Relaxed structures: P213 RhSi(110) on Pm-3m SrTiO3(110)

2 cells of RhSi(110) on 3 of SrTiO3(110), with [1-10] along [1-11]; the film is strained by +2.2% and +2.2% in the plane and −1.0% along its normal. The learned potential PET-MAD placed the film on the substrate, for up to three pairs of terminations. DFT then relaxed up to 6 Å on each side of the interface, with the rest of the substrate held and the rest of the film rigid, and the same atoms of each slab alone.

The interface (63 O, 32 Rh, 32 Si, 21 Sr and 21 Ti atoms), relaxed in r2SCAN+rVV10:
169
Lattice="3.902 5.5182 0 -7.804 5.5182 0 0 0 46.08" pbc="T T F"
O -5.85 4.438 6.839
O -1.948 4.438 6.839
O 1.954 4.438 6.839
O 0.002 2.602 7.745
O -3.9 8.12 7.745
O 0.002 8.12 7.745
Sr 0.002 0.075 7.921
Ti -1.95 3.034 7.868
Ti 1.952 3.034 7.868
Sr -3.901 5.593 7.921
Sr 0.001 5.593 7.921
Ti -1.95 8.552 7.868
O -5.852 6.721 9.158
O -1.95 6.721 9.158
O 1.952 6.721 9.158
O -1.952 3.964 9.418
O 1.951 3.964 9.418
O -1.952 9.482 9.418
Ti -5.851 5.583 10.645
Ti -1.949 5.583 10.645
Ti 1.953 5.583 10.645
Sr -3.901 2.793 10.691
Sr 0.001 2.793 10.691
O -3.902 5.501 10.653
O 0 5.502 10.653
Sr -3.901 8.312 10.691
O -3.902 11.02 10.653
O -1.951 1.38 12.038
O -5.853 4.139 12.038
O -1.951 4.139 12.038
O 1.951 4.139 12.038
O -5.853 6.898 12.038
O -1.951 6.898 12.038
Sr 0 0 13.418
O -3.902 2.759 13.418
Ti -1.951 2.759 13.418
O 0 2.759 13.418
Ti 1.951 2.759 13.418
Sr -3.902 5.518 13.418
Sr 0 5.518 13.418
O -3.902 8.277 13.418
Ti -1.951 8.277 13.418
O -1.951 1.38 14.797
O -5.853 4.139 14.797
O -1.951 4.139 14.797
O 1.951 4.139 14.797
O -5.853 6.898 14.797
O -1.951 6.898 14.797
O 0 0 16.177
Sr -3.902 2.759 16.177
Sr 0 2.759 16.177
Ti -5.853 5.518 16.177
O -3.902 5.518 16.177
Ti -1.951 5.518 16.177
O 0 5.518 16.177
Ti 1.951 5.518 16.177
Sr -3.902 8.277 16.177
O -1.951 1.38 17.556
O -5.853 4.139 17.556
O -1.951 4.139 17.556
O 1.951 4.139 17.556
O -5.853 6.898 17.556
O -1.951 6.898 17.556
Sr 0 0 18.936
O -3.902 2.759 18.936
Ti -1.951 2.759 18.936
O 0 2.759 18.936
Ti 1.951 2.759 18.936
Sr -3.902 5.518 18.936
Sr 0 5.518 18.936
O -3.902 8.277 18.936
Ti -1.951 8.277 18.936
O -5.847 4.197 20.29
O -1.956 4.188 20.298
O 1.958 4.164 20.34
O -1.917 1.427 20.412
O -5.869 6.951 20.445
O -1.955 6.968 20.421
Sr -3.884 2.761 21.644
Sr -0.034 2.775 21.606
Sr -3.889 8.291 21.612
Ti -5.847 5.484 21.681
O -3.895 5.544 21.746
Ti -1.963 5.536 21.679
O 0.01 5.535 21.696
Ti 1.964 5.535 21.68
O -3.897 10.982 21.771
O -1.854 9.437 22.95
O -1.92 3.959 22.96
O 1.874 4.058 23.122
O -1.895 6.661 23.311
O 1.977 6.745 23.28
O -5.891 6.58 23.377
O -3.88 8.165 24.175
Ti 1.86 2.656 24.281
Sr 0.03 5.566 24.297
Ti -1.97 2.841 24.385
Ti -2.03 8.276 24.352
O 0.004 2.59 24.489
Sr 3.806 5.436 24.518
O 0.056 8.214 24.487
Sr -3.891 5.402 24.56
O -5.995 4.279 25.607
O -1.789 4.392 25.582
O -5.538 8.585 26.07
Si -1.145 4.933 27.043
Si -4.537 7.698 27.057
Si -2.278 9.598 27.275
Rh 1.253 4.494 27.468
Si 1.517 6.81 27.495
Rh -2.407 7.026 27.535
Rh -0.062 0.215 28.2
Rh -3.963 3.01 28.211
Rh -4.991 5.85 28.376
Rh -1.11 3.068 28.493
Si 1.096 2.205 28.968
Si -2.817 4.98 29.024
Rh -0.43 5.856 29.205
Rh -4.391 8.594 29.162
Si 2.017 5.056 29.666
Si -1.826 7.813 29.72
Si -2.835 2.256 30.137
Si -6.744 5.03 30.12
Rh -4.476 4.276 30.737
Rh -0.56 1.469 30.752
Si -0.542 4.01 30.768
Si -4.458 6.782 30.756
Rh 1.789 3.137 31.418
Rh -2.108 5.893 31.411
Rh 0.811 5.878 31.723
Rh -3.099 8.644 31.701
Rh -2.334 3.131 32.336
Si 3.08 5.036 32.336
Rh -6.236 5.89 32.336
Si -0.822 7.795 32.336
Si 0.057 2.279 32.942
Si -3.845 5.038 32.942
Si -0.924 5.032 33.383
Si -4.826 7.791 33.383
Rh 1.386 4.25 33.987
Si 1.387 6.793 33.987
Rh -2.516 7.009 33.987
Si -2.515 9.552 33.987
Rh -0.168 0.372 34.582
Rh -4.069 3.131 34.582
Rh -1.15 3.125 34.917
Rh -5.052 5.884 34.917
Si 1.157 2.296 35.576
Si -2.745 5.056 35.576
Rh -0.397 5.888 35.57
Rh -4.299 8.647 35.57
Si 2.027 5.016 36.182
Si -1.875 7.775 36.182
Si -2.814 2.288 36.596
Si -6.716 5.047 36.596
Rh -0.498 1.526 37.11
Rh -4.4 4.285 37.11
Si -0.519 4.112 37.415
Si -4.421 6.871 37.415
Rh 1.794 3.156 37.919
Rh -2.108 5.915 37.919
Rh 0.943 5.905 38.079
Rh -2.959 8.665 38.079
Si 3.178 4.996 38.641
Si -0.724 7.755 38.641
Rh -2.345 3.153 38.753
Rh -6.247 5.912 38.753
Si -0.013 2.28 39.285
Si -3.915 5.039 39.285

The strained slab of P213 RhSi(110) alone (32 Rh and 32 Si atoms), relaxed in r2SCAN+rVV10:
64
Lattice="3.902 5.5182 0 -7.804 5.5182 0 0 0 25.6" pbc="T T F"
Si -0.895 5.12 6.681
Si -4.797 7.879 6.68
Rh 1.408 4.238 7.209
Rh -2.494 6.997 7.209
Si 1.503 6.723 7.254
Si -2.399 9.482 7.254
Rh -0.113 0.23 7.874
Rh -4.015 2.989 7.874
Rh -1.135 3.116 8.046
Rh -5.037 5.875 8.045
Si 1.085 2.208 8.549
Si -2.817 4.967 8.549
Rh -0.355 5.827 8.861
Rh -4.257 8.586 8.861
Si 2.045 5.006 9.355
Si -1.857 7.764 9.355
Si -2.816 2.263 9.768
Si -6.718 5.022 9.768
Rh -0.547 1.499 10.384
Si -0.54 3.992 10.385
Rh -4.449 4.259 10.384
Si -4.442 6.752 10.385
Rh 1.812 3.13 11.038
Rh -2.09 5.889 11.038
Rh 0.835 5.88 11.382
Rh -3.067 8.639 11.382
Rh -2.308 3.127 11.976
Si 3.106 5.032 11.976
Rh -6.21 5.886 11.976
Si -0.796 7.791 11.976
Si 0.083 2.275 12.582
Si -3.819 5.034 12.582
Si -0.898 5.027 13.023
Si -4.8 7.787 13.023
Rh 1.412 4.246 13.627
Si 1.413 6.789 13.627
Rh -2.49 7.005 13.627
Si -2.489 9.548 13.627
Rh -0.142 0.368 14.222
Rh -4.043 3.127 14.222
Rh -1.124 3.121 14.556
Rh -5.026 5.88 14.556
Si 1.183 2.292 15.216
Si -2.719 5.052 15.216
Rh -0.371 5.883 15.21
Rh -4.273 8.643 15.21
Si 2.053 5.012 15.821
Si -1.849 7.771 15.821
Si -2.788 2.284 16.236
Si -6.69 5.043 16.236
Rh -0.472 1.522 16.75
Rh -4.374 4.281 16.75
Si -0.494 4.107 17.055
Si -4.396 6.867 17.055
Rh 1.82 3.152 17.559
Rh -2.082 5.911 17.559
Rh 0.969 5.901 17.719
Rh -2.933 8.661 17.719
Si 3.204 4.992 18.281
Si -0.698 7.751 18.281
Rh -2.32 3.149 18.393
Rh -6.222 5.908 18.393
Si 0.013 2.276 18.924
Si -3.889 5.035 18.924
